Relaxed surfaces of RuSb7Ag24O32 (C2)

Miller indices refer to the conventional cell with roughly a = 14.3 Å, b = 14.3 Å, c = 8.7 Å, beta = 90.0°. A slab's termination, or an adsorbate's site, needn't be the most stable one. Unless it was free, the lattice is the bulk crystal's, which may come from another functional.

A (110) slab (48 Ag, 64 O, 2 Ru and 14 Sb atoms, net moment 3.5 μB), relaxed in r2SCAN with the first 64 atoms held:
128
Lattice="8.7128 0 0 0.0196 10.0911 0 0 0 32.8165" pbc="T T F"
O 4.224 1.424 12.21
O 6.723 3.494 12.236
Ag 4.392 8.478 12.25
O 2.029 3.411 12.319
Ag 6.596 6.69 12.335
O 0.212 1.577 12.398
Sb 0.02 3.602 12.427
O 0.143 5.563 12.418
Sb 2.222 1.385 12.453
O 2.111 9.519 12.563
Ag 2.177 6.232 12.672
Ag 0.058 8.886 12.757
Ag 4.376 4.028 12.854
Ag 6.525 1.088 12.959
O 4.22 6.459 13.311
O 6.689 8.751 13.328
O 2.388 1.525 14.405
O 8.609 3.59 14.388
Ag 0.02 6.057 14.885
Ag 4.412 1.264 15.082
Ag 6.575 3.845 15.058
Ag 2.236 9.3 15.115
O 4.532 4.483 15.285
Sb 4.376 6.444 15.272
O 6.38 6.654 15.273
O 4.553 8.473 15.332
Sb 6.565 8.679 15.294
O 6.413 0.554 15.384
Ag 0.03 1.594 15.489
Ag 2.156 3.506 15.515
O 2.372 6.445 15.482
O 8.555 8.605 15.472
Ag 4.36 3.42 17.303
O 4.199 6.502 17.301
O 6.755 8.587 17.311
Ag 6.591 1.66 17.358
O 0.197 6.642 17.433
O 1.997 8.481 17.417
O 0.102 0.465 17.461
Sb 2.187 6.463 17.507
Ru 0.02 8.65 17.48
O 2.063 4.497 17.578
Ag 2.095 1.218 17.711
Ag 8.694 3.927 17.712
Ag 4.376 9.045 17.876
Ag 6.516 6.284 18.128
O 4.158 1.374 18.321
O 6.641 3.732 18.344
O 8.63 8.629 19.387
O 2.319 6.552 19.473
Ag 8.713 1.001 19.925
Ag 2.207 4.126 20.005
Ag 6.637 8.878 20.14
O 6.366 1.594 20.24
Ag 4.32 6.249 20.183
Sb 4.356 1.351 20.275
O 4.508 3.377 20.34
Sb 6.511 3.62 20.301
O 4.575 9.488 20.296
O 6.344 5.572 20.443
O 2.347 1.315 20.518
O 8.52 3.565 20.493
Ag 8.703 6.655 20.513
Ag 2.142 8.525 20.581
O 7.32 8.106 6.346
O 1.702 8.329 6.664
O 2.237 4.752 6.893
O 0.087 0.283 7.001
O 4.175 6.991 6.968
Ru 8.644 8.448 7.312
Sb 2.335 6.585 7.427
Ag 5.56 5.39 7.472
Ag 7.584 1.837 7.582
Ag 3.521 3.242 7.607
Ag 1.998 0.848 7.702
Ag 4.42 9.081 7.669
O 0.367 6.573 7.864
O 4.116 1.228 8.213
O 6.716 3.69 8.225
Ag 0.564 4.002 8.216
O 8.537 8.766 9.153
O 2.629 6.716 9.353
Ag 6.543 8.856 9.831
Ag 0.021 0.853 9.993
Ag 4.669 6.509 9.966
Sb 4.362 1.316 10.18
O 6.355 1.581 10.191
O 4.512 3.356 10.175
Sb 6.523 3.608 10.188
O 4.545 9.453 10.218
Ag 2.503 4.556 10.295
O 6.497 5.554 10.343
Ag 0.027 6.502 10.257
O 2.364 1.321 10.437
O 8.537 3.512 10.381
Ag 2.05 8.493 10.575
O 4.186 1.381 22.321
O 6.719 3.525 22.339
Ag 4.31 8.442 22.343
O 0.179 1.559 22.432
O 2.021 3.407 22.385
Ag 6.588 6.741 22.368
Sb 0.009 3.586 22.526
O 0.23 5.56 22.495
Sb 2.187 1.383 22.551
Ag 2.392 6.024 22.629
Ag 8.494 9.089 22.617
O 1.969 9.504 22.602
O 4.426 6.264 23.377
O 6.448 8.877 23.382
Ag 6.459 1.433 23.53
Ag 4.413 3.58 23.484
O 2.272 1.558 24.498
O 8.658 3.475 24.479
Ag 8.658 6.724 24.469
Ag 2.262 8.361 24.57
Ag 6.743 3.913 25.232
Ag 1.592 4.618 25.245
Ag 0.593 0.425 25.252
Ag 4.173 1.095 25.262
Sb 4.505 6.313 25.317
Sb 6.424 8.775 25.324
O 6.452 6.745 25.506
O 4.496 8.329 25.598
O 6.161 0.539 25.738
O 4.754 4.454 25.705
O 8.303 8.689 25.724
O 2.639 6.397 25.777

A (100) slab (48 Ag, 64 O, 2 Ru and 14 Sb atoms, net moment 6 μB), relaxed in r2SCAN with the first 80 atoms held:
128
Lattice="8.7128 0 0 0 14.2641 0 0 0 31.2771" pbc="T T F"
O 6.38 2.121 11.921
O 6.385 9.191 11.872
O 6.755 4.929 11.994
O 6.723 12.003 12.01
Ag 0.02 1.425 12.069
Sb 4.376 1.971 12.069
O 1.997 4.929 12.144
Ru 0.02 5.093 12.069
Ag 4.376 5.652 12.069
Ag 0.02 8.549 12.069
Sb 4.376 9.043 12.069
O 2.029 12.003 12.128
Sb 0.02 12.214 12.069
Ag 4.376 12.818 12.069
O 2.372 2.121 12.217
O 2.367 9.191 12.266
O 8.63 6.427 13.431
O 4.532 0.595 13.465
O 4.199 3.448 13.462
O 0.197 3.64 13.457
O 4.575 7.677 13.467
O 4.224 10.522 13.457
O 0.212 10.763 13.481
O 8.609 13.594 13.463
Sb 2.187 3.567 13.635
Sb 2.222 10.666 13.656
Ag 6.637 7.136 13.787
Ag 6.575 14.247 13.757
Ag 6.516 3.879 14.201
Ag 6.525 10.814 14.223
Ag 2.156 0.067 14.319
Ag 2.142 7.198 14.349
O 2.388 12.146 14.937
O 2.319 5.02 14.962
O 2.063 2.227 15.076
O 2.091 9.36 15.118
Ag 4.36 1.271 15.644
Ag 8.694 1.919 15.574
Ag 8.703 5.829 15.624
Ag 4.373 8.403 15.633
Ag 4.412 12.441 15.599
Ag 4.32 5.309 15.678
Ag 0.038 9.051 15.703
Ag 0.03 12.961 15.653
O 6.641 2.228 16.159
O 6.67 9.359 16.202
O 6.344 5.014 16.341
O 6.413 12.152 16.315
Ag 6.591 0.066 16.928
Ag 6.576 7.2 16.958
Ag 2.207 3.682 17.054
Ag 2.217 11.011 17.076
Ag 2.095 0.004 17.49
Ag 2.157 7.115 17.52
Sb 6.511 3.534 17.621
Sb 6.546 10.699 17.642
O 4.158 0.545 17.81
O 4.508 3.39 17.82
O 8.52 3.631 17.796
O 0.123 6.462 17.814
O 4.2 7.727 17.812
O 4.534 10.58 17.815
O 8.536 10.772 17.821
O 0.102 13.559 17.846
O 6.366 2.059 19.011
O 6.703 4.871 19.149
O 6.361 9.253 19.06
O 6.736 12.061 19.133
Ag 0 1.416 19.208
Sb 4.356 1.911 19.208
Sb 0 5.082 19.208
Ag 4.356 5.686 19.208
Ag 0 8.557 19.208
Sb 4.356 9.104 19.208
Ru 0 12.225 19.208
Ag 4.356 12.784 19.208
O 2.01 4.871 19.267
O 1.977 12.061 19.283
O 2.347 2.059 19.405
O 2.352 9.253 19.356
Ag 2.271 0.017 7.821
O 2.465 12.251 7.796
O 2.101 2.046 7.98
Ag 4.567 12.306 8.268
Ag 0.01 1.94 8.486
Ag 4.334 1.893 8.497
Ag 0.173 12.441 8.519
O 6.558 11.751 8.947
O 6.61 2.419 8.962
Ag 2.11 3.279 9.923
Ag 2.486 11.546 9.895
Ag 6.469 14.223 9.958
Ag 2.078 0.133 10.523
Sb 6.591 3.496 10.574
O 8.544 3.635 10.646
Ag 2.144 7.114 10.596
Sb 6.531 10.71 10.569
O 4.276 0.608 10.677
O 4.583 3.509 10.666
O 4.161 7.698 10.715
O 4.568 10.569 10.674
O 8.519 10.699 10.664
O 8.698 13.589 10.68
O 0.186 6.388 10.778
O 8.547 13.52 20.499
O 4.571 0.566 20.562
O 4.164 3.437 20.603
O 0.214 3.567 20.613
O 0.035 6.457 20.597
O 4.457 7.74 20.6
O 4.149 10.641 20.611
O 0.188 10.767 20.631
Sb 2.202 3.578 20.708
Sb 2.142 10.628 20.703
Ag 6.588 14.246 20.681
Ag 6.654 7.265 20.755
Ag 2.263 7.091 21.319
Ag 6.247 4.414 21.382
Ag 6.622 10.411 21.354
O 2.174 4.619 22.331
O 2.122 9.552 22.316
Ag 8.56 5.309 22.758
Ag 4.398 9.026 22.78
Ag 0.01 9.072 22.791
Ag 4.165 5.174 23.009
O 6.631 9.178 23.297
O 6.268 5.119 23.481
Ag 6.461 7.149 23.457

A (110) slab (48 Ag, 64 O, 2 Ru and 14 Sb atoms, net moment 6 μB), relaxed in r2SCAN with the first 64 atoms held:
128
Lattice="8.7128 0 0 0.0196 10.0911 0 0 0 32.8816" pbc="T T F"
Ag 4.36 3.42 12.303
O 4.199 6.502 12.301
O 6.755 8.587 12.31
Ag 6.591 1.66 12.358
O 0.197 6.642 12.433
O 1.997 8.481 12.417
O 0.102 0.465 12.461
Sb 2.187 6.463 12.507
Ru 0.02 8.65 12.48
O 2.063 4.497 12.577
Ag 2.095 1.218 12.711
Ag 8.694 3.927 12.711
Ag 4.376 9.045 12.875
Ag 6.516 6.284 13.127
O 4.158 1.374 13.32
O 6.641 3.732 13.344
O 8.63 8.629 14.386
O 2.319 6.552 14.473
Ag 8.713 1.001 14.924
Ag 2.207 4.126 15.004
Ag 6.637 8.878 15.139
O 6.366 1.594 15.239
Ag 4.32 6.249 15.183
Sb 4.356 1.351 15.274
O 4.508 3.377 15.34
Sb 6.511 3.62 15.301
O 4.575 9.488 15.296
O 6.344 5.572 15.443
O 2.347 1.315 15.518
O 8.52 3.565 15.493
Ag 8.703 6.655 15.513
Ag 2.142 8.525 15.58
O 4.205 1.414 17.301
O 6.703 3.485 17.326
Ag 4.373 8.468 17.341
O 2.01 3.401 17.41
Ag 6.576 6.68 17.425
Sb 2.202 1.375 17.544
O 0.192 1.567 17.489
Sb 8.713 3.592 17.518
O 0.123 5.553 17.508
O 2.091 9.509 17.654
Ag 2.157 6.222 17.763
Ag 0.038 8.876 17.848
Ag 4.356 4.018 17.945
Ag 6.506 1.078 18.049
O 4.2 6.449 18.402
O 6.67 8.742 18.418
O 2.368 1.515 19.496
O 8.59 3.581 19.479
Ag 8.713 6.048 19.976
Ag 6.556 3.835 20.148
Ag 4.393 1.255 20.173
Ag 2.217 9.29 20.205
O 4.513 4.473 20.376
Sb 4.356 6.434 20.363
O 6.361 6.644 20.364
O 4.534 8.463 20.423
Sb 6.546 8.67 20.384
O 6.393 0.544 20.474
Ag 0.01 1.584 20.579
Ag 2.137 3.496 20.606
O 2.352 6.435 20.573
O 8.536 8.595 20.563
O 1.79 3.312 6.873
O 6.851 3.102 6.961
O 0.086 5.362 7.051
O 4.174 1.918 7.199
O 2.393 9.694 7.193
Ag 6.309 0.929 7.537
Sb 2.339 1.506 7.536
Sb 8.621 3.453 7.488
Ag 7.549 6.945 7.596
Ag 4.797 4.108 7.664
Ag 2.069 5.949 7.723
Ag 4.367 8.859 7.686
O 0.318 1.454 7.761
O 4.118 6.33 8.285
O 6.586 8.717 8.283
Ag 0.901 8.729 8.469
O 8.618 3.69 9.424
O 2.516 1.62 9.477
Ag 4.705 1.559 9.849
Ag 0.052 5.993 9.972
Ag 6.58 3.868 10.078
Sb 4.351 6.382 10.228
Ag 0.029 1.389 10.28
O 4.535 4.432 10.326
O 6.356 6.638 10.289
O 4.536 8.428 10.314
Sb 6.542 8.662 10.263
O 6.495 0.522 10.392
O 8.535 8.562 10.432
O 2.356 6.425 10.502
Ag 2.617 9.669 10.488
Ag 2.077 3.452 10.624
Ag 4.456 3.225 22.244
O 4.14 6.456 22.42
O 6.744 8.626 22.41
O 0.162 0.509 22.529
O 0.147 6.667 22.5
O 2.005 8.498 22.494
Ag 6.66 1.448 22.566
O 1.875 4.526 22.621
Sb 2.13 6.496 22.575
Ru 8.724 8.7 22.588
Ag 8.459 4.026 22.721
Ag 2.166 1.11 22.929
Ag 4.536 8.649 23.357
O 4.257 1.219 23.512
O 6.49 3.578 23.507
Ag 6.744 6.467 23.695
Ag 2.799 3.809 24.455
O 8.685 8.622 24.454
O 2.211 6.613 24.577
Ag 4.204 6.208 25.245
Ag 2.172 8.874 25.226
Ag 0.536 5.402 25.308
Ag 6.829 8.993 25.269
Sb 4.418 1.128 25.441
Sb 6.38 3.564 25.427
O 6.363 1.578 25.676
O 6.111 5.447 25.712
O 4.801 9.357 25.728
Ag 0.962 2.197 25.847
O 4.398 3.134 25.786
O 2.583 0.895 25.99
O 8.196 3.669 26.07

A (001) slab (48 Ag, 64 O, 2 Ru and 14 Sb atoms, net moment 4 μB), relaxed in r2SCAN with the first 64 atoms held:
128
Lattice="10.0911 0 0 0.0098 10.0911 0 0 0 30.0645" pbc="T T F"
O 6.449 3.445 11.593
O 1.53 4.522 11.569
O 1.33 8.5 11.598
O 6.566 9.545 11.638
Ag 9.304 3.812 11.735
Sb 1.389 6.474 11.739
Ag 4.14 9.013 11.744
Sb 6.468 1.42 11.774
Ag 3.51 3.412 11.803
Ag 6.236 6.254 11.793
Ag 8.539 8.437 11.817
Ag 1.222 1.216 11.855
O 4.501 1.349 11.894
O 9.523 6.364 11.866
O 3.415 6.607 11.936
O 8.484 1.509 11.968
O 1.577 6.525 13.749
O 0.466 1.461 13.847
O 6.642 1.49 13.764
O 5.563 6.505 13.826
Ru 8.65 1.443 13.945
Ag 1.594 3.434 13.925
Ag 6.058 4.038 13.945
Ag 8.886 6.165 13.917
Sb 3.602 6.496 13.945
Ag 1.011 9.089 13.945
Ag 3.927 1.211 13.974
Ag 6.665 8.501 13.966
O 8.639 9.627 14.044
O 8.604 3.451 14.127
O 3.59 4.534 14.065
O 3.574 8.52 14.142
O 8.583 1.608 15.923
O 3.728 0.574 16.025
O 8.747 5.591 15.997
O 3.49 6.683 15.955
Ag 8.884 8.87 16.036
Ag 1.656 1.56 16.074
Sb 8.675 3.625 16.117
Ag 3.84 3.861 16.098
Ag 1.083 5.96 16.146
Ag 6.686 6.584 16.088
Ag 6.28 0.791 16.156
Sb 3.626 8.708 16.152
O 0.55 3.534 16.253
O 6.649 3.645 16.298
O 5.577 8.566 16.322
O 1.6 8.77 16.293
O 4.475 3.63 18.142
O 8.465 3.583 18.128
O 9.49 8.709 18.099
O 3.379 8.665 18.154
Ag 9.037 1.038 18.302
Ag 3.411 1.611 18.308
Sb 6.435 3.642 18.302
Ag 1.256 3.832 18.256
Ag 4.02 6.06 18.302
Ag 8.469 6.664 18.295
Sb 1.352 8.731 18.302
Ag 6.25 8.822 18.348
O 1.415 6.704 18.45
O 1.365 0.593 18.504
O 6.493 1.613 18.475
O 6.45 5.603 18.462
O 3.161 6.819 6.731
O 3.912 0.267 6.84
O 8.387 1.702 6.819
Ag 9.925 0.194 7.125
Ag 2.22 1.646 7.146
O 9.041 5.296 7.066
Ag 1.023 6.071 7.209
Ag 6.204 0.862 7.322
Ag 6.528 6.178 7.34
Sb 3.62 8.56 7.437
Sb 8.828 3.45 7.511
O 0.69 3.123 7.604
O 6.782 3.801 7.605
O 5.552 8.199 7.628
O 1.555 8.873 7.587
Ag 3.775 5.009 7.749
O 4.519 3.73 9.323
Ag 8.545 6.815 9.362
O 3.382 8.626 9.401
O 9.493 8.839 9.387
O 8.526 3.36 9.471
Ag 1.351 3.836 9.515
Ag 3.507 1.682 9.586
Sb 6.467 3.65 9.572
Sb 1.332 8.763 9.597
Ag 6.282 8.86 9.568
Ag 9.016 0.963 9.697
O 6.402 1.619 9.745
O 1.384 6.735 9.733
O 1.54 0.612 9.837
O 6.694 5.596 9.815
Ag 4.429 6.542 9.839
Ag 9.501 3.5 20.205
O 6.445 3.43 20.298
O 1.63 4.55 20.261
O 1.252 8.51 20.303
O 6.621 9.54 20.348
Ag 4.003 9.13 20.415
Ag 1.158 1.23 20.536
Sb 6.4 1.41 20.484
Ag 6.22 6.301 20.497
Sb 1.378 6.505 20.503
O 4.457 1.289 20.611
Ag 3.427 3.276 20.571
O 3.442 6.783 20.625
Ag 8.472 8.305 20.562
O 8.444 1.48 20.776
O 9.526 6.313 20.758
Ag 9.143 4.961 22.426
O 6.499 1.563 22.5
O 1.662 6.454 22.462
O 5.63 6.915 22.466
O 0.602 1.653 22.554
Sb 3.674 6.702 22.607
Ru 8.625 1.578 22.66
Ag 5.311 3.466 22.81
Ag 1.755 3.625 22.811
Ag 7.015 8.543 22.944
Ag 1.806 9.886 22.881
Ag 4.768 0.076 22.953
O 3.737 4.875 23.226
O 8.59 10.034 23.324
O 8.535 3.178 23.44
O 3.412 8.465 23.38

A (010) slab (48 Ag, 64 O, 2 Ru and 14 Sb atoms, net moment 4.8 μB), relaxed in r2SCAN with the first 48 atoms held:
128
Lattice="8.7128 0 0 0.0392 14.2779 0 0 0 28.6632" pbc="T T F"
O 6.703 0.059 12.077
O 1.997 7.064 12.135
O 6.755 7.214 12.135
O 2.049 14.219 12.077
O 6.344 2.867 12.22
O 2.319 4.246 12.226
O 6.433 10.032 12.226
O 2.408 11.41 12.22
Sb 0 0 12.288
Ru 0.02 7.139 12.299
Ag 4.32 3.53 12.515
Ag 4.432 10.748 12.515
Ag 4.356 0 12.892
Ag 4.376 7.139 12.859
Ag 8.703 3.584 13.035
Ag 0.05 10.694 13.035
O 8.63 5.777 13.633
O 0.122 8.501 13.633
O 0.123 1.394 13.668
O 8.629 12.884 13.668
Ag 2.157 1.688 14.321
Ag 6.637 5.421 14.342
Ag 2.115 8.857 14.342
Ag 6.595 12.59 14.321
Ag 6.576 2.25 14.406
Ag 2.142 4.859 14.404
Ag 6.61 9.419 14.404
Ag 2.176 12.028 14.406
O 4.2 1.396 14.933
O 4.575 5.741 14.884
O 4.178 8.537 14.884
O 4.552 12.882 14.933
Ag 4.373 3.575 15.609
Ag 4.379 10.703 15.609
Ag 0 0 15.763
Ag 0.02 7.139 15.755
Sb 4.376 7.139 16.249
Sb 4.356 0 16.31
Ag 0.038 3.505 16.257
Ag 8.714 10.773 16.257
O 2.367 6.942 16.397
O 6.385 7.336 16.397
O 6.361 0.148 16.459
O 2.391 14.13 16.459
O 6.67 3.007 16.565
O 2.091 4.09 16.567
O 6.661 10.188 16.567
O 2.082 11.271 16.565
Ag 2.278 5.033 7.438
Ag 6.474 9.245 7.438
Ag 7.475 1.973 7.483
Ag 1.277 12.305 7.483
O 4.48 5.685 7.737
O 4.272 8.593 7.737
O 3.981 1.459 7.772
Ag 1.759 1.962 7.825
Ag 6.993 12.316 7.825
O 4.771 12.819 7.772
Ag 4.542 3.532 8.141
Ag 4.21 10.746 8.141
Ag 0 0 8.811
Ag 0.02 7.139 8.805
Sb 4.356 0 8.996
Sb 4.376 7.139 8.997
O 6.375 0.275 9.205
O 2.377 14.003 9.205
Ag 8.674 3.716 9.302
O 2.302 6.955 9.253
O 6.45 7.323 9.253
Ag 0.078 10.562 9.302
O 6.64 3.096 9.431
O 2.112 11.182 9.431
O 2.037 4.074 9.506
O 6.715 10.204 9.506
O 4.505 1.35 10.578
O 4.192 5.801 10.592
O 4.56 8.477 10.592
O 4.247 12.928 10.578
Sb 6.472 1.603 10.736
Sb 2.28 12.675 10.736
O 8.503 1.414 10.829
Sb 2.221 5.585 10.775
Sb 6.531 8.693 10.775
O 0.249 12.864 10.829
O 0.211 5.728 10.862
O 8.541 8.55 10.862
Ag 2.288 2.134 10.955
Ag 6.464 12.144 10.955
Ag 6.406 5.031 11.074
Ag 2.346 9.247 11.074
Ag 6.627 5.11 17.637
Ag 2.125 9.168 17.637
O 4.221 5.729 17.684
O 4.531 8.549 17.684
O 4.538 1.398 17.755
Ag 2.143 2.039 17.763
Ag 6.609 12.238 17.763
O 4.214 12.88 17.755
Sb 6.562 1.538 17.942
Sb 2.202 5.584 17.911
Sb 6.55 8.694 17.911
Sb 2.191 12.74 17.942
O 8.519 1.334 17.992
O 0.233 5.768 17.993
O 8.519 8.51 17.993
O 0.233 12.944 17.992
O 2.075 7.143 19.186
O 6.677 7.135 19.186
O 2.013 0.015 19.255
O 6.739 14.263 19.255
O 6.242 2.679 19.493
Ag 4.379 3.563 19.45
O 2.514 4.431 19.45
O 6.238 9.847 19.45
Ag 4.373 10.715 19.45
O 2.51 11.599 19.493
Ru 0 0 19.582
Sb 0.02 7.139 19.59
Ag 4.356 0 19.848
Ag 4.376 7.139 19.839
Ag 1.17 3.042 20.199
Ag 7.407 4.224 20.174
Ag 1.345 10.054 20.174
Ag 7.582 11.236 20.199
O 0.083 1.373 20.7
O 8.669 12.905 20.7
O 8.592 5.708 20.844
O 0.16 8.57 20.844
